Relaxed structures: P42/mnm TaO2(110) on Im-3m Li(110)

3 cells of TaO2(110) on 7 of Li(110), with [1-1-1] along [3-3-1]; the film is strained by +0.3% and −0.6% in the plane and +0.3% along its normal. The learned potential PET-MAD placed the film on the substrate, for up to three pairs of terminations. DFT then relaxed up to 6 Å on each side of the interface, with the rest of the substrate held and the rest of the film rigid, and the same atoms of each slab alone.

The interface (35 Li, 48 O and 24 Ta atoms), relaxed in r2SCAN+rVV10:
107
Lattice="-7.0198 2.8364 0 0 -8.5092 0 0 0 38.4" pbc="T T F"
Li -0.009 -8.492 7.142
Li -4.02 -5.656 7.142
Li -1.012 -5.656 7.142
Li -5.023 -2.82 7.142
Li -2.014 -2.82 7.142
Li -6.026 0.017 7.142
Li -3.017 0.017 7.142
Li -2.001 -7.088 9.503
Li -6.012 -4.252 9.503
Li -3.004 -4.252 9.503
Li -7.015 -1.415 9.503
Li -4.006 -1.415 9.503
Li -0.998 -1.415 9.503
Li -5.009 1.421 9.503
Li -4.011 -5.673 11.919
Li -1.003 -5.673 11.919
Li -5.014 -2.836 11.919
Li -2.006 -2.836 11.919
Li -6.017 0 11.919
Li -3.009 0 11.919
Li 0 0 11.919
Li -5.984 -4.317 14.234
Li -2.912 -4.199 14.223
Li -1.988 -7.073 14.252
Li -6.954 -1.461 14.273
Li -1.023 -1.458 14.302
Li -4.928 1.244 14.449
Li -4.045 -1.593 15.065
Li -4.047 -5.481 16.459
Li -1.18 -5.583 16.689
Li -6.922 2.765 16.748
Li -6.017 0.032 17.119
Li -2.572 0.341 17.121
Li -5.633 -3.061 17.222
Li -2.043 -2.917 17.184
O -0.681 -7.112 17.777
O -0.573 -1.514 17.814
O -0.623 -4.284 18.005
O -5.48 0.009 19.107
O -2.793 -0.001 19.05
O -5.69 -2.854 19.257
O -2.486 -2.852 19.345
Ta -4.09 -1.621 19.285
Ta -4.184 1.67 19.27
Ta -0.645 -5.847 19.385
O -5.771 -5.658 19.406
Ta -4.106 -4.256 19.449
Ta -0.496 -2.778 19.39
Ta -0.725 -0.047 19.371
O -2.564 -5.649 19.496
O -0.513 -4.284 20.773
O -0.69 -7.177 20.895
O -0.625 -1.452 20.895
O -4.161 -1.488 21.269
O -4.129 1.417 21.296
O -4.229 -4.286 21.476
O -2.21 -5.694 22.841
Ta -0.644 -4.298 22.806
O -2.163 -2.875 22.828
Ta -4.065 -0.037 22.815
Ta -0.659 -6.994 22.867
Ta -4.227 -5.803 22.861
O -6.265 -5.712 22.886
O -6.141 -2.894 22.868
Ta -4.15 -2.761 22.866
Ta -0.607 -1.595 22.866
O -6.101 -0.058 22.86
O -2.023 -0.048 22.877
O -4.153 -4.289 24.365
O -4.153 -1.453 24.365
O -4.153 1.384 24.365
O -0.646 -7.125 24.856
O -0.646 -4.288 24.856
O -0.646 -1.452 24.856
Ta -0.649 -5.707 26.31
Ta -0.649 -2.871 26.31
Ta -0.649 -0.034 26.31
O -2.645 -5.71 26.445
Ta -4.158 -4.29 26.389
O -2.645 -2.874 26.445
Ta -4.158 -1.453 26.389
O -2.645 -0.038 26.445
Ta -4.158 1.383 26.389
O -5.672 -5.71 26.46
O -5.672 -2.874 26.46
O -5.672 -0.037 26.46
O -0.661 -7.124 27.859
O -0.661 -4.287 27.859
O -0.661 -1.451 27.859
O -4.135 -4.292 28.534
O -4.135 -1.456 28.534
O -4.135 1.381 28.534
Ta -0.62 -7.136 29.705
Ta -0.62 -4.3 29.705
Ta -0.62 -1.464 29.705
Ta -4.119 -5.711 30.026
Ta -4.119 -2.874 30.026
Ta -4.119 -0.038 30.026
O -6.218 -5.715 30.14
O -6.218 -2.879 30.14
O -6.218 -0.042 30.14
O -2.037 -5.715 30.168
O -2.037 -2.879 30.168
O -2.037 -0.042 30.168
O -4.144 -4.293 31.288
O -4.144 -1.457 31.288
O -4.144 1.38 31.288

The strained slab of P42/mnm TaO2(110) alone (48 O and 24 Ta atoms), relaxed in r2SCAN+rVV10:
72
Lattice="-7.0198 2.8364 0 0 -8.5092 0 0 0 26.88" pbc="T T F"
O -0.643 -4.295 6.745
O -0.627 -7.162 6.81
O -0.645 -1.422 6.808
O -5.617 -0.051 7.947
O -5.6 -5.701 7.999
O -2.689 -5.696 7.957
Ta -0.628 -5.711 7.986
O -5.565 -2.878 7.963
O -2.734 -2.875 7.96
Ta -0.652 -2.876 7.982
O -2.677 -0.047 8.001
Ta -0.633 -0.039 8.109
Ta -4.147 1.369 8.284
Ta -4.144 -4.312 8.399
Ta -4.153 -1.429 8.379
O -0.64 -7.085 9.535
O -0.636 -4.292 9.473
O -0.628 -1.501 9.533
O -4.151 1.383 10.166
O -4.167 -4.263 10.271
O -4.132 -1.488 10.255
Ta -0.663 -6.96 11.643
O -6.29 -5.7 11.628
O -2.227 -5.69 11.644
Ta -0.637 -4.292 11.608
Ta -0.609 -1.625 11.643
O -6.069 -0.061 11.647
O -2.001 -0.049 11.626
Ta -4.235 -5.796 11.731
O -6.112 -2.892 11.673
O -2.181 -2.86 11.669
Ta -4.057 0.038 11.723
Ta -4.146 -2.858 11.809
O -4.146 -4.291 13.208
O -4.146 -1.454 13.208
O -4.146 1.382 13.208
O -0.639 -7.127 13.699
O -0.639 -4.29 13.699
O -0.639 -1.454 13.699
Ta -0.642 -5.709 15.153
Ta -4.152 -4.292 15.232
Ta -0.642 -2.873 15.153
Ta -4.152 -1.455 15.232
Ta -0.642 -0.036 15.153
Ta -4.152 1.381 15.232
O -5.666 -5.712 15.303
O -2.639 -5.712 15.288
O -5.666 -2.876 15.303
O -2.639 -2.876 15.288
O -5.666 -0.039 15.303
O -2.639 -0.039 15.288
O -0.655 -7.126 16.703
O -0.655 -4.289 16.703
O -0.655 -1.453 16.703
O -4.128 -4.294 17.377
O -4.128 -1.457 17.377
O -4.128 1.379 17.377
Ta -0.614 -7.138 18.548
Ta -0.614 -4.302 18.548
Ta -0.614 -1.465 18.548
Ta -4.113 -5.713 18.869
Ta -4.113 -2.876 18.869
Ta -4.113 -0.04 18.869
O -6.212 -5.717 18.983
O -2.031 -5.717 19.011
O -6.212 -2.881 18.983
O -2.031 -2.881 19.011
O -6.212 -0.044 18.983
O -2.031 -0.044 19.011
O -4.137 -4.295 20.131
O -4.137 -1.459 20.131
O -4.137 1.378 20.131
